Relaxed crystal structures

Nd3IrSi2 (Pnma), relaxed in r2SCAN:
{"group": "Pnma", "cell": {"a": 11.91, "b": 4.289, "c": 11.618}, "sites": [["Nd", "4c", 0.06, 0.25, 0.1212], ["Nd", "4c", 0.2123, 0.25, 0.8013], ["Nd", "4c", 0.3823, 0.25, 0.0573], ["Ir", "4c", 0.1298, 0.25, 0.3607], ["Si", "4c", 0.3, 0.25, 0.4928], ["Si", "4c", 0.4715, 0.25, 0.8147]]}

Nd5Ir2 (C2/c), relaxed in r2SCAN:
{"group": "C2/c", "cell": {"a": 16.61, "b": 6.711, "c": 7.293, "beta": 96.45}, "sites": [["Nd", "4e", 0, 0.0686, 0.25], ["Nd", "8f", 0.0921, 0.3881, 0.9172], ["Nd", "8f", 0.2177, 0.0647, 0.3198], ["Ir", "8f", 0.1111, 0.2118, 0.5745]]}

Nd11Ir4Tl9 (Cmmm), relaxed in r2SCAN:
{"group": "Cmmm", "cell": {"a": 14.986, "b": 22.384, "c": 3.839}, "sites": [["Nd", "2a", 0, 0, 0], ["Nd", "4g", 0.3108, 0, 0], ["Nd", "4i", 0, 0.1644, 0], ["Nd", "4i", 0, 0.3751, 0], ["Nd", "8p", 0.2501, 0.3325, 0], ["Ir", "8q", 0.1535, 0.3993, 0.5], ["Tl", "2c", 0.5, 0, 0.5], ["Tl", "8q", 0.1048, 0.2627, 0.5], ["Tl", "8q", 0.1444, 0.0718, 0.5]]}

NdTl (Pm-3m), no spin, relaxed in r2SCAN:
{"group": "Pm-3m", "cell": {"a": 3.886}, "sites": [["Nd", "1a", 0, 0, 0], ["Tl", "1b", 0.5, 0.5, 0.5]]}

Nd4MgIr (F-43m), relaxed in r2SCAN:
{"group": "F-43m", "cell": {"a": 14.151}, "sites": [["Nd", "16e", 0.096, 0.096, 0.096], ["Nd", "24f", 0.3109, 0, 0], ["Nd", "24g", 0.5617, 0.25, 0.25], ["Mg", "16e", 0.3283, 0.3283, 0.3283], ["Ir", "16e", 0.8914, 0.8914, 0.8914]]}

Nd4MgIr (F-43m), relaxed in PBEsol:
{"group": "F-43m", "cell": {"a": 13.969}, "sites": [["Nd", "16e", 0.0966, 0.0966, 0.0966], ["Nd", "24f", 0.3109, 0, 0], ["Nd", "24g", 0.5617, 0.25, 0.25], ["Mg", "16e", 0.3293, 0.3293, 0.3293], ["Ir", "16e", 0.8917, 0.8917, 0.8917]]}

Nd11Ir4In9 (Cmmm), relaxed in r2SCAN:
{"group": "Cmmm", "cell": {"a": 14.856, "b": 22.189, "c": 3.85}, "sites": [["Nd", "2a", 0, 0, 0], ["Nd", "4g", 0.3118, 0, 0], ["Nd", "4i", 0, 0.1642, 0], ["Nd", "4i", 0, 0.3758, 0], ["Nd", "8p", 0.2467, 0.1692, 0], ["Ir", "8q", 0.1551, 0.3984, 0.5], ["In", "2c", 0.5, 0, 0.5], ["In", "8q", 0.102, 0.2657, 0.5], ["In", "8q", 0.1482, 0.0699, 0.5]]}
